Relaxed structures from a DFT study of Ni at the Σ9 (114)[1-10] symmetric tilt grain boundary in bcc Mo

They can include metastable forms and reference structures, such as a clean host or a free molecule. Learned potentials proposed many of the starting structures, and made any amorphous part.

A periodic cell (144 Mo and 1 Ni atoms), relaxed in r2SCAN with the first 20 atoms held:
145
Lattice="8.9117 0 0 0 9.4523 0 0 0 27.2938" pbc="T T T"
Mo 1.114 3.699 0.082
Mo 5.57 3.699 0.082
Mo 3.342 8.425 0.082
Mo 7.798 8.425 0.082
Mo 1.114 1.07 0.304
Mo 5.57 1.07 0.304
Mo 3.342 5.796 0.304
Mo 7.798 5.796 0.304
Mo 3.342 3.192 1.466
Mo 7.798 3.192 1.466
Mo 1.114 7.918 1.466
Mo 5.57 7.918 1.466
Mo 3.342 0.528 25.355
Mo 7.798 0.528 25.355
Mo 1.114 5.255 25.355
Mo 5.57 5.255 25.355
Mo 3.342 3.078 26.033
Mo 7.798 3.078 26.033
Mo 1.114 7.804 26.033
Mo 5.57 7.804 26.033
Mo 3.342 0.623 2.082
Mo 7.798 0.624 2.082
Mo 1.114 5.35 2.079
Mo 5.569 5.35 2.079
Mo 3.342 7.384 2.85
Mo 7.798 7.382 2.849
Mo 1.116 2.658 2.852
Mo 5.571 2.657 2.853
Mo 1.113 0.058 3.547
Mo 5.571 0.057 3.548
Mo 3.343 4.784 3.548
Mo 7.798 4.783 3.547
Mo 3.342 2.125 4.337
Mo 7.797 2.125 4.335
Mo 1.113 6.852 4.333
Mo 5.57 6.851 4.338
Mo 1.114 4.249 5.031
Mo 5.569 4.249 5.034
Mo 3.343 8.974 5.037
Mo 7.798 8.975 5.035
Mo 1.115 1.616 5.794
Mo 5.571 1.616 5.8
Mo 3.342 6.345 5.793
Mo 7.796 6.345 5.792
Mo 3.343 3.724 6.508
Mo 7.797 3.727 6.508
Mo 1.114 8.453 6.507
Mo 5.567 8.452 6.51
Mo 3.344 1.081 7.298
Mo 7.794 1.08 7.296
Mo 1.117 5.811 7.289
Mo 5.566 5.808 7.3
Mo 1.112 3.192 7.99
Mo 5.569 3.194 8.003
Mo 3.345 7.921 8.009
Mo 7.793 7.919 8.002
Mo 1.113 0.56 8.748
Mo 3.34 5.295 8.74
Mo 7.793 5.299 8.736
Mo 5.569 0.566 8.774
Mo 3.337 2.67 9.465
Mo 7.796 2.675 9.467
Mo 1.111 7.409 9.47
Mo 5.568 7.409 9.479
Mo 3.348 0.01 10.249
Mo 7.798 0.006 10.241
Mo 1.108 4.765 10.233
Mo 5.564 4.755 10.256
Mo 1.115 2.134 10.945
Mo 5.566 2.151 10.987
Mo 3.344 6.88 10.974
Mo 7.792 6.876 10.97
Mo 3.262 4.209 11.626
Mo 7.839 4.21 11.594
Mo 1.122 8.886 11.676
Mo 5.574 8.905 11.735
Mo 7.864 1.534 12.319
Mo 3.325 1.576 12.347
Mo 1.082 6.373 12.367
Mo 5.569 6.357 12.374
Mo 1.127 0.999 13.719
Mo 5.619 1.068 13.729
Ni 7.014 3.358 13.747
Mo 4.735 3.651 13.739
Mo 3.31 5.822 13.736
Mo 7.814 5.758 13.741
Mo 1.252 3.619 13.833
Mo 7.795 8.372 13.936
Mo 3.358 8.435 13.974
Mo 3.328 1.525 15.138
Mo 1.087 6.298 15.132
Mo 5.575 6.272 15.133
Mo 7.858 1.494 15.157
Mo 5.573 8.836 15.723
Mo 1.119 8.825 15.776
Mo 3.269 4.149 15.854
Mo 7.844 4.15 15.893
Mo 1.119 2.062 16.54
Mo 5.57 2.091 16.497
Mo 3.347 6.802 16.531
Mo 7.794 6.796 16.54
Mo 3.35 9.389 17.232
Mo 7.798 9.386 17.234
Mo 1.113 4.684 17.26
Mo 5.567 4.677 17.25
Mo 3.34 2.587 18.035
Mo 7.801 2.594 18.029
Mo 1.115 7.329 18.025
Mo 5.571 7.327 18.019
Mo 1.115 0.474 18.728
Mo 5.574 0.481 18.703
Mo 3.343 5.213 18.755
Mo 7.797 5.215 18.761
Mo 1.116 3.1 19.493
Mo 5.571 3.103 19.483
Mo 3.348 7.835 19.482
Mo 7.796 7.833 19.489
Mo 3.346 0.993 20.196
Mo 7.797 0.993 20.198
Mo 1.119 5.722 20.205
Mo 5.569 5.72 20.199
Mo 3.345 3.633 20.993
Mo 7.8 3.635 20.994
Mo 1.116 8.364 20.989
Mo 5.569 8.362 20.986
Mo 1.116 1.519 21.695
Mo 5.571 1.519 21.689
Mo 3.343 6.252 21.702
Mo 7.799 6.253 21.704
Mo 1.115 4.145 22.447
Mo 5.571 4.145 22.445
Mo 3.344 8.871 22.442
Mo 7.799 8.873 22.443
Mo 3.342 2.023 23.16
Mo 7.798 2.024 23.161
Mo 1.115 6.751 23.162
Mo 5.571 6.751 23.159
Mo 3.344 4.684 23.948
Mo 1.114 9.409 23.947
Mo 5.571 9.409 23.946
Mo 7.799 4.683 23.95
Mo 1.115 2.557 24.657
Mo 5.571 2.557 24.655
Mo 3.343 7.285 24.66
Mo 7.798 7.283 24.661

A periodic cell (143 Mo and 1 Ni atoms), relaxed in r2SCAN with the first 20 atoms held:
144
Lattice="8.9117 0 0 0 9.4523 0 0 0 27.2938" pbc="T T T"
Mo 1.114 3.699 0.082
Mo 5.57 3.699 0.082
Mo 3.342 8.425 0.082
Mo 7.798 8.425 0.082
Mo 1.114 1.07 0.304
Mo 5.57 1.07 0.304
Mo 3.342 5.796 0.304
Mo 7.798 5.796 0.304
Mo 3.342 3.192 1.466
Mo 7.798 3.192 1.466
Mo 1.114 7.918 1.466
Mo 5.57 7.918 1.466
Mo 3.342 0.528 25.355
Mo 7.798 0.528 25.355
Mo 1.114 5.255 25.355
Mo 5.57 5.255 25.355
Mo 3.342 3.078 26.033
Mo 7.798 3.078 26.033
Mo 1.114 7.804 26.033
Mo 5.57 7.804 26.033
Mo 3.342 0.617 2.097
Mo 7.798 0.617 2.096
Mo 1.115 5.342 2.101
Mo 5.569 5.341 2.101
Mo 1.115 2.649 2.87
Mo 5.57 2.649 2.87
Mo 3.343 7.374 2.868
Mo 7.799 7.375 2.866
Mo 1.116 0.044 3.568
Mo 5.571 0.044 3.568
Mo 3.343 4.768 3.575
Mo 7.798 4.77 3.569
Mo 3.342 2.111 4.358
Mo 7.798 2.109 4.359
Mo 1.116 6.833 4.359
Mo 5.569 6.833 4.358
Mo 1.115 4.226 5.067
Mo 5.57 4.226 5.067
Mo 3.342 8.955 5.062
Mo 7.798 8.954 5.059
Mo 1.113 1.593 5.832
Mo 5.57 1.593 5.832
Mo 3.343 6.312 5.835
Mo 7.798 6.32 5.827
Mo 7.798 3.702 6.541
Mo 1.115 8.427 6.543
Mo 5.569 8.428 6.542
Mo 3.341 3.689 6.562
Mo 3.341 1.056 7.327
Mo 7.797 1.056 7.335
Mo 1.116 5.772 7.339
Mo 5.566 5.772 7.339
Mo 3.341 7.879 8.036
Mo 7.797 7.892 8.041
Mo 1.118 3.16 8.059
Mo 5.564 3.16 8.059
Mo 1.116 0.527 8.804
Mo 5.565 0.527 8.804
Mo 3.341 5.235 8.832
Mo 7.797 5.255 8.796
Mo 7.796 2.658 9.497
Mo 1.106 7.37 9.511
Mo 5.576 7.37 9.511
Mo 3.34 2.609 9.584
Mo 3.341 9.398 10.236
Mo 7.797 0.003 10.311
Mo 1.131 4.703 10.322
Mo 5.551 4.702 10.321
Mo 1.106 2.12 11.034
Mo 5.576 2.121 11.034
Mo 3.341 6.835 10.995
Mo 7.796 6.856 10.997
Mo 7.797 4.166 11.719
Mo 1.141 8.89 11.758
Mo 5.54 8.89 11.757
Mo 3.34 4.016 11.872
Ni 3.342 1.302 12.244
Mo 7.798 1.613 12.401
Mo 1.12 6.314 12.371
Mo 5.563 6.312 12.371
Mo 7.796 8.476 13.591
Mo 1.169 1.154 13.678
Mo 5.516 1.152 13.677
Mo 3.341 5.778 13.713
Mo 7.798 5.801 13.717
Mo 3.337 8.443 13.86
Mo 1.043 3.753 14.009
Mo 5.633 3.752 14.016
Mo 3.342 1.674 14.963
Mo 7.796 1.618 15.112
Mo 1.113 6.363 15.1
Mo 5.568 6.363 15.099
Mo 3.34 4.185 15.72
Mo 7.795 4.183 15.742
Mo 1.127 8.94 15.664
Mo 5.554 8.94 15.665
Mo 1.121 2.135 16.477
Mo 5.559 2.136 16.478
Mo 3.34 6.872 16.48
Mo 7.796 6.887 16.477
Mo 3.341 0.008 17.145
Mo 7.796 0.008 17.172
Mo 1.112 4.743 17.196
Mo 5.568 4.744 17.197
Mo 3.341 2.651 17.948
Mo 7.797 2.659 17.981
Mo 1.116 7.395 17.978
Mo 5.566 7.395 17.979
Mo 1.115 0.531 18.668
Mo 5.566 0.531 18.668
Mo 3.34 5.257 18.681
Mo 7.796 5.26 18.685
Mo 1.114 3.152 19.447
Mo 5.568 3.152 19.446
Mo 3.341 7.882 19.437
Mo 7.796 7.883 19.438
Mo 3.341 1.032 20.148
Mo 7.798 1.033 20.153
Mo 1.114 5.767 20.164
Mo 5.568 5.766 20.164
Mo 3.342 3.671 20.948
Mo 7.797 3.673 20.956
Mo 1.114 8.4 20.957
Mo 5.57 8.4 20.957
Mo 1.115 1.553 21.661
Mo 5.568 1.553 21.661
Mo 3.342 6.279 21.663
Mo 7.798 6.28 21.664
Mo 1.115 4.172 22.419
Mo 5.57 4.173 22.419
Mo 3.342 8.899 22.416
Mo 7.798 8.899 22.416
Mo 3.342 2.044 23.137
Mo 7.798 2.043 23.138
Mo 1.114 6.772 23.14
Mo 5.57 6.772 23.141
Mo 3.342 4.697 23.927
Mo 7.799 4.698 23.93
Mo 1.115 9.425 23.931
Mo 5.569 9.425 23.931
Mo 1.115 2.57 24.64
Mo 5.571 2.57 24.64
Mo 3.342 7.295 24.641
Mo 7.798 7.296 24.639

A periodic cell (143 Mo and 1 Ni atoms), relaxed in r2SCAN with the first 20 atoms held:
144
Lattice="8.9117 0 0 0 9.4523 0 0 0 27.2938" pbc="T T T"
Mo 1.114 3.699 0.082
Mo 5.57 3.699 0.082
Mo 3.342 8.425 0.082
Mo 7.798 8.425 0.082
Mo 1.114 1.07 0.304
Mo 5.57 1.07 0.304
Mo 3.342 5.796 0.304
Mo 7.798 5.796 0.304
Mo 3.342 3.192 1.466
Mo 7.798 3.192 1.466
Mo 1.114 7.918 1.466
Mo 5.57 7.918 1.466
Mo 3.342 0.528 25.355
Mo 7.798 0.528 25.355
Mo 1.114 5.255 25.355
Mo 5.57 5.255 25.355
Mo 3.342 3.078 26.033
Mo 7.798 3.078 26.033
Mo 1.114 7.804 26.033
Mo 5.57 7.804 26.033
Mo 3.344 0.628 2.095
Mo 7.8 0.629 2.092
Mo 1.116 5.356 2.09
Mo 5.57 5.356 2.09
Mo 1.117 2.668 2.866
Mo 5.573 2.668 2.866
Mo 3.345 7.395 2.868
Mo 7.801 7.395 2.87
Mo 1.118 0.07 3.561
Mo 5.573 0.07 3.561
Mo 3.345 4.795 3.562
Mo 7.801 4.796 3.561
Mo 3.345 2.141 4.356
Mo 7.801 2.142 4.357
Mo 1.118 6.867 4.356
Mo 5.571 6.867 4.356
Mo 1.119 4.268 5.054
Mo 5.573 4.269 5.055
Mo 3.346 8.993 5.062
Mo 7.802 8.993 5.058
Mo 1.119 1.641 5.822
Mo 5.574 1.641 5.822
Mo 3.346 6.366 5.825
Mo 7.802 6.361 5.836
Mo 7.802 3.749 6.534
Mo 3.346 3.753 6.541
Mo 1.118 8.479 6.536
Mo 5.575 8.479 6.536
Mo 3.346 1.11 7.332
Mo 7.801 1.104 7.32
Mo 1.114 5.837 7.33
Mo 5.579 5.837 7.33
Mo 1.115 3.229 8.034
Mo 5.578 3.23 8.034
Mo 3.346 7.948 8.041
Mo 7.803 7.95 8.046
Mo 1.119 0.603 8.792
Mo 5.572 0.603 8.791
Mo 3.346 5.331 8.789
Mo 7.802 5.315 8.82
Mo 3.347 2.72 9.514
Mo 7.803 2.697 9.477
Mo 1.114 7.447 9.505
Mo 5.579 7.447 9.505
Mo 3.346 0.077 10.305
Mo 7.803 0.089 10.306
Mo 1.107 4.798 10.296
Mo 5.587 4.797 10.296
Mo 1.095 2.229 11.005
Mo 5.6 2.228 11.004
Mo 3.348 6.922 11.015
Mo 7.803 6.921 11.026
Ni 7.804 4.206 11.575
Mo 3.348 4.218 11.684
Mo 1.102 8.944 11.705
Mo 5.593 8.943 11.705
Mo 3.349 1.667 12.394
Mo 7.804 1.738 12.4
Mo 1.118 6.376 12.374
Mo 5.579 6.374 12.374
Mo 1.095 1.03 13.713
Mo 5.602 1.029 13.712
Mo 7.806 5.637 13.667
Mo 3.348 5.749 13.717
Mo 7.799 8.303 13.944
Mo 1.161 3.639 14.025
Mo 5.531 3.64 14.028
Mo 3.345 8.379 13.978
Mo 3.346 1.511 15.11
Mo 7.802 1.504 15.11
Mo 1.089 6.231 15.088
Mo 5.603 6.231 15.087
Mo 3.345 4.094 15.73
Mo 7.801 4.082 15.739
Mo 1.113 8.806 15.721
Mo 5.578 8.806 15.721
Mo 1.117 2.047 16.507
Mo 5.573 2.046 16.506
Mo 3.345 6.772 16.494
Mo 7.801 6.767 16.494
Mo 1.116 4.652 17.207
Mo 5.574 4.653 17.207
Mo 3.345 9.373 17.199
Mo 7.801 9.367 17.2
Mo 3.346 2.58 17.993
Mo 7.802 2.579 17.993
Mo 1.118 7.302 17.985
Mo 5.574 7.302 17.985
Mo 1.116 0.454 18.692
Mo 5.574 0.454 18.692
Mo 3.345 5.184 18.692
Mo 7.801 5.183 18.694
Mo 1.118 3.086 19.461
Mo 5.573 3.085 19.46
Mo 3.345 7.811 19.456
Mo 7.801 7.81 19.459
Mo 3.345 0.975 20.173
Mo 7.801 0.974 20.175
Mo 1.118 5.703 20.176
Mo 5.572 5.703 20.176
Mo 3.345 3.621 20.968
Mo 7.801 3.622 20.967
Mo 1.117 8.347 20.965
Mo 5.573 8.348 20.964
Mo 1.116 1.509 21.674
Mo 5.573 1.508 21.675
Mo 3.344 6.236 21.673
Mo 7.8 6.236 21.673
Mo 1.117 4.136 22.429
Mo 5.572 4.136 22.429
Mo 3.344 8.861 22.428
Mo 7.801 8.861 22.428
Mo 3.344 2.016 23.146
Mo 7.8 2.016 23.147
Mo 1.116 6.743 23.147
Mo 5.571 6.743 23.147
Mo 3.344 4.677 23.934
Mo 7.799 4.676 23.934
Mo 1.115 9.403 23.934
Mo 5.572 9.402 23.934
Mo 1.116 2.554 24.646
Mo 5.571 2.554 24.647
Mo 3.344 7.279 24.645
Mo 7.8 7.279 24.646

A periodic cell (144 Mo and 1 Ni atoms), relaxed in r2SCAN with the first 20 atoms held:
145
Lattice="8.9117 0 0 0 9.4523 0 0 0 27.2938" pbc="T T T"
Mo 1.114 3.699 0.082
Mo 5.57 3.699 0.082
Mo 3.342 8.425 0.082
Mo 7.798 8.425 0.082
Mo 1.114 1.07 0.304
Mo 5.57 1.07 0.304
Mo 3.342 5.796 0.304
Mo 7.798 5.796 0.304
Mo 3.342 3.192 1.466
Mo 7.798 3.192 1.466
Mo 1.114 7.918 1.466
Mo 5.57 7.918 1.466
Mo 3.342 0.528 25.355
Mo 7.798 0.528 25.355
Mo 1.114 5.255 25.355
Mo 5.57 5.255 25.355
Mo 3.342 3.078 26.033
Mo 7.798 3.078 26.033
Mo 1.114 7.804 26.033
Mo 5.57 7.804 26.033
Mo 3.344 0.625 2.077
Mo 7.799 0.625 2.077
Mo 1.115 5.352 2.073
Mo 5.571 5.352 2.074
Mo 1.116 2.659 2.845
Mo 5.572 2.658 2.849
Mo 3.344 7.386 2.847
Mo 7.8 7.386 2.848
Mo 1.117 0.06 3.544
Mo 5.573 0.058 3.545
Mo 3.345 4.787 3.539
Mo 7.799 4.787 3.539
Mo 3.346 2.125 4.33
Mo 7.798 2.125 4.33
Mo 1.116 6.857 4.321
Mo 5.572 6.855 4.328
Mo 1.117 4.254 5.018
Mo 5.572 4.251 5.024
Mo 3.346 8.978 5.03
Mo 7.8 8.979 5.03
Mo 1.117 1.62 5.781
Mo 5.573 1.619 5.792
Mo 3.347 6.35 5.782
Mo 7.798 6.349 5.784
Mo 3.345 3.731 6.493
Mo 7.8 3.731 6.492
Mo 1.117 8.455 6.503
Mo 5.572 8.455 6.509
Mo 3.35 1.079 7.29
Mo 7.795 1.079 7.29
Mo 1.116 5.827 7.257
Mo 5.572 5.82 7.278
Mo 1.116 3.196 7.965
Mo 5.572 3.195 7.989
Mo 3.348 7.924 8.001
Mo 7.797 7.924 8.001
Mo 1.117 0.546 8.718
Mo 3.348 5.306 8.723
Mo 7.797 5.306 8.725
Mo 5.572 0.566 8.765
Mo 3.349 2.685 9.445
Mo 7.797 2.685 9.445
Mo 1.117 7.416 9.474
Mo 5.573 7.416 9.484
Mo 1.117 4.803 10.136
Mo 5.574 4.776 10.209
Mo 3.362 0.016 10.277
Mo 7.783 0.015 10.277
Mo 1.117 2.035 10.83
Mo 5.575 2.137 10.979
Mo 3.343 6.888 10.977
Mo 7.805 6.889 10.978
Mo 3.417 4.221 11.599
Mo 7.734 4.22 11.602
Mo 1.118 8.93 11.72
Mo 5.573 8.912 11.72
Mo 3.351 1.673 12.362
Mo 7.798 1.672 12.362
Mo 5.574 6.343 12.383
Mo 1.119 6.355 12.365
Ni 1.127 3.713 12.463
Mo 5.572 1.035 13.738
Mo 1.117 1.104 13.738
Mo 3.326 5.698 13.719
Mo 7.821 5.701 13.719
Mo 3.307 8.356 13.885
Mo 7.829 8.356 13.896
Mo 5.569 3.632 14.026
Mo 1.112 3.615 14.658
Mo 5.571 6.253 15.102
Mo 3.353 1.516 15.153
Mo 7.787 1.514 15.152
Mo 1.116 6.284 15.151
Mo 1.114 8.831 15.724
Mo 5.569 8.811 15.743
Mo 3.376 4.112 15.842
Mo 7.763 4.111 15.842
Mo 5.569 2.043 16.547
Mo 3.341 6.784 16.53
Mo 7.8 6.784 16.53
Mo 1.114 2.021 16.637
Mo 3.345 9.371 17.223
Mo 7.795 9.371 17.223
Mo 5.57 4.668 17.258
Mo 1.115 4.698 17.37
Mo 1.114 7.313 18.037
Mo 5.571 7.314 18.01
Mo 3.354 2.578 18.054
Mo 7.788 2.577 18.055
Mo 1.115 0.447 18.743
Mo 5.57 0.455 18.723
Mo 3.353 5.197 18.75
Mo 7.787 5.197 18.75
Mo 1.115 3.094 19.525
Mo 5.571 3.089 19.506
Mo 3.346 7.815 19.486
Mo 7.795 7.815 19.486
Mo 3.345 0.973 20.204
Mo 7.795 0.974 20.205
Mo 1.114 5.725 20.243
Mo 5.571 5.713 20.214
Mo 3.345 3.626 21.003
Mo 7.797 3.626 21.003
Mo 1.115 8.356 20.997
Mo 5.571 8.352 20.989
Mo 1.114 1.511 21.709
Mo 5.57 1.51 21.699
Mo 3.345 6.243 21.703
Mo 7.796 6.243 21.703
Mo 3.344 8.864 22.446
Mo 7.797 8.863 22.447
Mo 1.115 4.139 22.459
Mo 5.571 4.139 22.453
Mo 3.344 2.017 23.164
Mo 7.797 2.017 23.164
Mo 1.115 6.747 23.175
Mo 5.57 6.746 23.166
Mo 1.115 9.406 23.949
Mo 5.571 9.405 23.947
Mo 3.343 4.679 23.952
Mo 7.798 4.679 23.952
Mo 1.115 2.554 24.663
Mo 5.571 2.553 24.661
Mo 3.344 7.282 24.659
Mo 7.798 7.282 24.659

A periodic cell (144 Mo and 1 Ni atoms), relaxed in r2SCAN with the first 20 atoms held:
145
Lattice="8.9117 0 0 0 9.4523 0 0 0 27.2938" pbc="T T T"
Mo 1.114 3.699 0.082
Mo 5.57 3.699 0.082
Mo 3.342 8.425 0.082
Mo 7.798 8.425 0.082
Mo 1.114 1.07 0.304
Mo 5.57 1.07 0.304
Mo 3.342 5.796 0.304
Mo 7.798 5.796 0.304
Mo 3.342 3.192 1.466
Mo 7.798 3.192 1.466
Mo 1.114 7.918 1.466
Mo 5.57 7.918 1.466
Mo 3.342 0.528 25.355
Mo 7.798 0.528 25.355
Mo 1.114 5.255 25.355
Mo 5.57 5.255 25.355
Mo 3.342 3.078 26.033
Mo 7.798 3.078 26.033
Mo 1.114 7.804 26.033
Mo 5.57 7.804 26.033
Mo 3.344 0.627 2.077
Mo 7.798 0.626 2.078
Mo 1.115 5.354 2.072
Mo 5.571 5.354 2.071
Mo 1.117 2.662 2.845
Mo 5.572 2.661 2.849
Mo 3.345 7.389 2.851
Mo 7.798 7.389 2.852
Mo 1.117 0.064 3.544
Mo 5.572 0.064 3.545
Mo 3.346 4.79 3.541
Mo 7.8 4.79 3.542
Mo 3.346 2.131 4.333
Mo 7.8 2.131 4.332
Mo 1.117 6.862 4.323
Mo 5.572 6.86 4.328
Mo 1.118 4.26 5.019
Mo 5.573 4.26 5.025
Mo 3.347 8.984 5.032
Mo 7.8 8.984 5.032
Mo 1.118 1.627 5.782
Mo 5.574 1.627 5.792
Mo 3.346 6.355 5.791
Mo 7.8 6.355 5.793
Mo 3.347 3.739 6.497
Mo 7.8 3.739 6.498
Mo 1.118 8.467 6.5
Mo 5.573 8.464 6.506
Mo 3.347 1.089 7.29
Mo 7.8 1.089 7.29
Mo 1.118 5.838 7.258
Mo 5.573 5.828 7.281
Mo 1.118 3.215 7.968
Mo 5.574 3.207 7.982
Mo 3.349 7.934 8.003
Mo 7.798 7.933 8.003
Mo 1.117 0.57 8.742
Mo 3.357 5.313 8.743
Mo 7.791 5.313 8.742
Mo 5.573 0.579 8.755
Mo 3.354 2.698 9.446
Mo 7.795 2.697 9.446
Mo 1.118 7.431 9.461
Mo 5.575 7.433 9.477
Mo 1.119 4.817 10.144
Mo 5.574 4.786 10.235
Mo 3.351 0.036 10.26
Mo 7.797 0.036 10.262
Mo 1.119 2.128 10.867
Mo 5.575 2.157 10.953
Mo 3.344 6.908 10.975
Mo 7.806 6.907 10.975
Mo 3.386 4.214 11.639
Mo 7.765 4.214 11.638
Mo 5.574 8.919 11.698
Mo 1.119 8.95 11.725
Mo 3.364 1.624 12.35
Mo 7.786 1.625 12.35
Mo 1.121 6.412 12.355
Mo 5.576 6.368 12.369
Mo 1.124 3.754 12.857
Mo 5.575 1.036 13.724
Mo 1.118 1.128 13.726
Mo 3.359 5.734 13.741
Mo 7.793 5.731 13.742
Mo 5.569 3.635 13.95
Mo 3.288 8.373 13.931
Mo 7.851 8.37 13.929
Mo 3.344 1.552 15.142
Mo 7.8 1.551 15.143
Ni 1.104 3.527 15.054
Mo 1.117 6.215 15.126
Mo 5.572 6.272 15.106
Mo 1.115 8.807 15.717
Mo 5.571 8.821 15.739
Mo 3.402 4.117 15.829
Mo 7.734 4.118 15.832
Mo 5.571 2.027 16.529
Mo 3.339 6.768 16.523
Mo 7.802 6.768 16.524
Mo 1.117 1.9 16.694
Mo 3.359 9.351 17.218
Mo 7.783 9.351 17.219
Mo 5.57 4.656 17.252
Mo 1.115 4.68 17.351
Mo 3.349 2.568 18.049
Mo 7.793 2.569 18.05
Mo 1.115 7.293 18.018
Mo 5.571 7.299 18.014
Mo 5.571 0.446 18.718
Mo 1.115 0.421 18.77
Mo 3.345 5.182 18.753
Mo 7.797 5.183 18.753
Mo 1.115 3.074 19.526
Mo 5.571 3.078 19.493
Mo 3.346 7.804 19.488
Mo 7.796 7.803 19.488
Mo 3.349 0.964 20.207
Mo 7.792 0.963 20.207
Mo 1.115 5.709 20.234
Mo 5.571 5.701 20.207
Mo 3.345 3.618 21.003
Mo 7.798 3.618 21.003
Mo 1.115 8.338 20.995
Mo 5.571 8.341 20.988
Mo 1.115 1.504 21.709
Mo 5.571 1.503 21.697
Mo 3.347 6.233 21.705
Mo 7.794 6.233 21.706
Mo 3.344 8.856 22.447
Mo 7.798 8.857 22.448
Mo 1.116 4.132 22.459
Mo 5.571 4.129 22.452
Mo 3.344 2.01 23.165
Mo 7.796 2.01 23.165
Mo 1.115 6.742 23.172
Mo 5.571 6.741 23.164
Mo 1.115 9.401 23.949
Mo 5.571 9.399 23.947
Mo 3.345 4.676 23.953
Mo 7.797 4.676 23.952
Mo 5.571 2.55 24.66
Mo 1.115 2.552 24.662
Mo 3.344 7.279 24.661
Mo 7.799 7.278 24.661

A periodic cell (143 Mo and 1 Ni atoms), relaxed in r2SCAN with the first 20 atoms held:
144
Lattice="8.9117 0 0 0 9.4523 0 0 0 27.2938" pbc="T T T"
Mo 1.114 3.699 0.082
Mo 5.57 3.699 0.082
Mo 3.342 8.425 0.082
Mo 7.798 8.425 0.082
Mo 1.114 1.07 0.304
Mo 5.57 1.07 0.304
Mo 3.342 5.796 0.304
Mo 7.798 5.796 0.304
Mo 3.342 3.192 1.466
Mo 7.798 3.192 1.466
Mo 1.114 7.918 1.466
Mo 5.57 7.918 1.466
Mo 3.342 0.528 25.355
Mo 7.798 0.528 25.355
Mo 1.114 5.255 25.355
Mo 5.57 5.255 25.355
Mo 3.342 3.078 26.033
Mo 7.798 3.078 26.033
Mo 1.114 7.804 26.033
Mo 5.57 7.804 26.033
Mo 3.342 0.625 2.092
Mo 7.798 0.626 2.092
Mo 1.114 5.353 2.091
Mo 5.571 5.354 2.091
Mo 1.116 2.665 2.863
Mo 5.571 2.665 2.863
Mo 3.343 7.39 2.866
Mo 7.799 7.392 2.867
Mo 1.117 0.066 3.561
Mo 5.57 0.066 3.56
Mo 3.344 4.791 3.565
Mo 7.799 4.791 3.564
Mo 3.342 2.134 4.364
Mo 7.799 2.138 4.353
Mo 1.115 6.863 4.356
Mo 5.571 6.863 4.357
Mo 1.117 4.262 5.058
Mo 5.57 4.262 5.058
Mo 3.343 8.986 5.056
Mo 7.799 8.988 5.058
Mo 1.117 1.635 5.819
Mo 5.57 1.635 5.819
Mo 3.343 6.352 5.819
Mo 7.799 6.358 5.823
Mo 3.343 3.744 6.544
Mo 7.799 3.743 6.538
Mo 1.118 8.47 6.533
Mo 5.568 8.471 6.533
Mo 7.799 1.107 7.312
Mo 1.114 5.822 7.333
Mo 5.571 5.822 7.334
Mo 3.342 1.09 7.359
Mo 1.115 3.215 8.035
Mo 5.569 3.214 8.034
Mo 3.342 7.927 8.019
Mo 7.798 7.936 8.033
Mo 1.104 0.59 8.77
Mo 5.579 0.591 8.771
Mo 3.342 5.324 8.806
Mo 7.797 5.329 8.805
Mo 3.343 2.71 9.509
Mo 7.798 2.716 9.505
Mo 1.147 7.46 9.502
Mo 5.538 7.46 9.502
Ni 3.341 0.072 10.168
Mo 7.798 0.041 10.277
Mo 1.122 4.777 10.313
Mo 5.563 4.777 10.314
Mo 1.138 2.138 10.97
Mo 5.548 2.138 10.971
Mo 3.344 6.946 11.025
Mo 7.799 6.92 11.015
Mo 7.8 4.172 11.728
Mo 1.143 8.929 11.666
Mo 5.543 8.929 11.666
Mo 3.343 4.151 11.755
Mo 3.344 1.578 12.347
Mo 7.8 1.612 12.36
Mo 1.121 6.393 12.385
Mo 5.567 6.392 12.385
Mo 1.122 0.994 13.7
Mo 5.568 0.994 13.7
Mo 3.343 5.769 13.731
Mo 7.8 5.75 13.733
Mo 1.139 3.637 13.8
Mo 5.54 3.637 13.801
Mo 3.341 8.386 14.047
Mo 7.797 8.373 13.966
Mo 3.343 1.54 15.084
Mo 7.798 1.545 15.085
Mo 1.109 6.264 15.115
Mo 5.575 6.264 15.114
Mo 3.342 4.104 15.72
Mo 7.797 4.101 15.732
Mo 1.114 8.827 15.742
Mo 5.569 8.827 15.741
Mo 1.115 2.064 16.483
Mo 5.569 2.064 16.483
Mo 3.341 6.785 16.512
Mo 7.797 6.786 16.514
Mo 1.114 4.656 17.191
Mo 5.569 4.656 17.191
Mo 3.341 9.394 17.208
Mo 7.797 9.397 17.196
Mo 3.342 2.593 17.987
Mo 7.798 2.593 17.986
Mo 1.112 7.319 17.994
Mo 5.572 7.319 17.994
Mo 1.113 0.472 18.692
Mo 5.571 0.472 18.692
Mo 3.341 5.194 18.694
Mo 7.798 5.194 18.696
Mo 1.114 3.095 19.451
Mo 5.57 3.095 19.451
Mo 3.342 7.826 19.462
Mo 7.798 7.825 19.463
Mo 3.342 0.989 20.175
Mo 7.798 0.987 20.172
Mo 1.115 5.71 20.168
Mo 5.569 5.71 20.168
Mo 3.343 3.63 20.966
Mo 7.799 3.63 20.966
Mo 1.115 8.357 20.967
Mo 5.57 8.357 20.967
Mo 1.115 1.517 21.672
Mo 5.57 1.517 21.672
Mo 3.342 6.243 21.674
Mo 7.798 6.243 21.674
Mo 1.115 4.141 22.425
Mo 5.57 4.141 22.426
Mo 3.343 8.869 22.428
Mo 7.799 8.869 22.428
Mo 3.342 2.022 23.146
Mo 7.798 2.021 23.146
Mo 1.114 6.747 23.145
Mo 5.571 6.747 23.145
Mo 3.343 4.681 23.935
Mo 7.799 4.681 23.935
Mo 1.115 9.407 23.934
Mo 5.571 9.407 23.934
Mo 1.115 2.557 24.645
Mo 5.571 2.557 24.645
Mo 3.343 7.284 24.646
Mo 7.799 7.283 24.646
